Relaxed structures: Pm-3m TbZn(110) on P42/mnm Bi2MgO6(110)

4 cells of TbZn(110) on 1 of Bi2MgO6(110), with [001] along [1-10]; the film is strained by −2.7% and −3.8% in the plane and +2.4% along its normal. The learned potential PET-MAD placed the film on the substrate, for up to three pairs of terminations. DFT then relaxed up to 6 Å on each side of the interface, with the rest of the substrate held and the rest of the film rigid, and the same atoms of each slab alone.

The interface (28 Bi, 14 Mg, 84 O, 20 Tb and 20 Zn atoms), relaxed in r2SCAN+rVV10:
166
Lattice="6.825 0 0 0 9.7636 0 0 0 50.4" pbc="T T F"
O 3.411 0 7.411
O 3.395 3.241 7.516
O 3.41 6.523 7.512
O 1.311 4.885 8.582
O 5.515 4.88 8.589
O 1.261 1.596 8.7
Bi 3.416 1.639 8.695
O 5.57 1.603 8.676
Mg 3.411 4.882 8.693
Bi 3.414 8.125 8.694
O 1.259 8.166 8.695
O 5.568 8.167 8.69
Bi 0.006 3.227 8.945
Bi 6.824 6.538 8.942
Mg 0 0.001 8.969
O 3.411 3.244 10.149
O 3.414 6.515 10.148
O 3.42 9.762 10.094
O 6.821 0 10.947
O 6.822 3.287 10.971
O 6.823 6.475 10.97
O 2.086 1.603 12.249
Bi 3.412 3.255 12.243
Bi 3.41 6.508 12.242
Mg 3.412 9.762 12.211
Bi 0 1.624 12.313
O 4.739 1.604 12.25
O 2.055 4.881 12.269
O 4.766 4.881 12.271
Mg 6.822 4.881 12.311
Bi 0 8.14 12.312
O 2.085 8.159 12.251
O 4.739 8.157 12.253
O 0 0 13.615
O 0 3.273 13.575
O 0 6.491 13.575
O 3.413 0 14.327
O 3.413 3.273 14.366
O 3.413 6.491 14.366
Mg 0 0 15.677
O 1.311 1.609 15.677
Bi 3.413 1.628 15.677
O 5.514 1.609 15.677
Bi 0 3.253 15.677
O 1.35 4.882 15.677
Mg 3.413 4.882 15.677
O 5.475 4.882 15.677
Bi 0 6.51 15.677
Bi 3.413 8.135 15.677
O 1.311 8.155 15.677
O 5.514 8.155 15.677
O 3.413 0 17.027
O 3.413 3.273 16.988
O 3.413 6.491 16.988
O 0 0 17.739
O 0 3.273 17.779
O 0 6.491 17.779
Mg 3.413 0 19.09
Bi 0 1.628 19.09
O 2.102 1.609 19.09
O 4.723 1.609 19.09
Bi 3.413 3.253 19.09
Mg 0 4.882 19.09
O 2.062 4.882 19.09
O 4.763 4.882 19.09
Bi 3.413 6.51 19.09
Bi 0 8.135 19.09
O 2.102 8.155 19.09
O 4.723 8.155 19.09
O 0 0 20.44
O 0 3.273 20.4
O 0 6.491 20.4
O 3.413 0 21.152
O 3.413 3.273 21.191
O 3.413 6.491 21.191
Mg 0 0 22.502
O 1.311 1.609 22.502
Bi 3.413 1.628 22.502
O 5.514 1.609 22.502
Bi 0 3.253 22.502
O 1.35 4.882 22.502
Mg 3.413 4.882 22.502
O 5.475 4.882 22.502
Bi 0 6.51 22.502
Bi 3.413 8.135 22.502
O 1.311 8.155 22.502
O 5.514 8.155 22.502
O 3.413 3.273 23.813
O 3.413 6.491 23.813
O 3.413 0 23.852
O 0 0 24.564
O 0 3.273 24.604
O 0 6.491 24.604
Bi 0.015 1.638 25.905
Bi 3.379 3.27 25.892
Mg 0.005 4.88 25.878
Bi 3.457 6.5 25.89
Bi 0.003 8.129 25.893
O 4.733 8.163 25.942
Mg 3.42 9.757 25.901
O 2.114 1.597 25.967
O 4.774 4.846 25.951
O 2.061 4.918 25.957
O 4.735 1.65 26.143
O 2.099 8.117 26.09
O 0.137 3.309 27.279
O 6.703 6.455 27.264
O 0.013 0 27.443
O 3.287 3.329 28.049
O 3.553 6.441 28.034
O 3.452 9.72 27.965
Bi 3.768 1.614 29.175
Mg 3.494 4.893 29.184
Bi 0.155 3.122 29.34
Bi 0.049 6.644 29.297
Bi 3.252 8.112 29.291
Mg 0.041 0.003 29.42
O 1.676 1.433 29.722
O 5.512 5.074 29.804
O 5.363 8.292 29.761
O 1.516 4.688 29.884
O 3.534 -0.001 31.057
O 6.34 1.171 31.168
O 3.408 6.2 31.317
O 0.645 8.583 31.298
O 3.703 3.499 31.447
Tb 1.688 0.605 31.885
Tb 1.935 4.614 32.047
Tb 5.14 5.084 31.981
Tb 5.339 9.218 32.009
Zn 6.46 2.348 32.918
Zn 0.625 7.353 32.882
Zn 3.865 2.471 33.113
Zn 3.183 7.149 33.055
Zn 3.047 9.12 34.741
Zn 0.364 9.21 34.817
Zn 6.405 4.219 34.915
Zn 3.733 4.354 34.961
Tb 1.69 2.091 35.206
Tb 5.203 6.983 35.201
Tb 1.646 6.417 35.296
Tb 5.083 1.466 35.353
Zn 0.03 1.827 37.787
Zn 3.443 1.827 37.787
Tb 1.736 4.267 37.787
Tb 5.149 4.267 37.787
Zn 0.03 6.708 37.787
Zn 3.443 6.708 37.787
Tb 1.736 9.149 37.787
Tb 5.149 9.149 37.787
Tb 1.736 1.824 40.312
Tb 5.148 1.824 40.312
Tb 1.736 6.706 40.312
Tb 5.148 6.706 40.312
Zn 0.033 4.267 40.451
Zn 3.445 4.267 40.451
Zn 0.033 9.149 40.451
Zn 3.445 9.149 40.451
Zn 0.029 1.821 42.789
Zn 3.441 1.821 42.789
Zn 0.029 6.703 42.789
Zn 3.441 6.703 42.789
Tb 1.736 4.263 42.963
Tb 5.149 4.263 42.963
Tb 1.736 9.145 42.963
Tb 5.149 9.145 42.963

The strained slab of Pm-3m TbZn(110) alone (20 Tb and 20 Zn atoms), relaxed in r2SCAN+rVV10:
40
Lattice="6.825 0 0 0 9.7636 0 0 0 24" pbc="T T F"
Tb 1.781 4.283 6.897
Tb 5.195 4.257 6.896
Tb 1.782 9.139 6.896
Tb 5.194 9.165 6.897
Zn 0.092 1.829 7.007
Zn 3.472 1.83 7.008
Zn 0.059 6.712 7.007
Zn 3.504 6.711 7.007
Zn 0.074 4.27 9.385
Zn 3.489 4.27 9.384
Zn 0.076 9.152 9.384
Zn 3.487 9.152 9.385
Tb 1.782 1.83 9.481
Tb 5.194 1.828 9.496
Tb 1.782 6.71 9.496
Tb 5.194 6.712 9.481
Zn 0.075 1.829 11.992
Zn 3.488 1.829 11.992
Tb 1.782 4.27 11.992
Tb 5.194 4.27 11.992
Zn 0.075 6.711 11.992
Zn 3.488 6.711 11.992
Tb 1.782 9.152 11.992
Tb 5.194 9.152 11.992
Tb 1.781 1.827 14.517
Tb 5.193 1.827 14.517
Tb 1.781 6.709 14.517
Tb 5.193 6.709 14.517
Zn 0.078 4.27 14.656
Zn 3.49 4.27 14.656
Zn 0.078 9.151 14.656
Zn 3.49 9.151 14.656
Zn 0.074 1.824 16.994
Zn 3.486 1.824 16.994
Zn 0.074 6.705 16.994
Zn 3.486 6.705 16.994
Tb 1.781 4.266 17.168
Tb 5.194 4.266 17.168
Tb 1.781 9.148 17.168
Tb 5.194 9.148 17.168
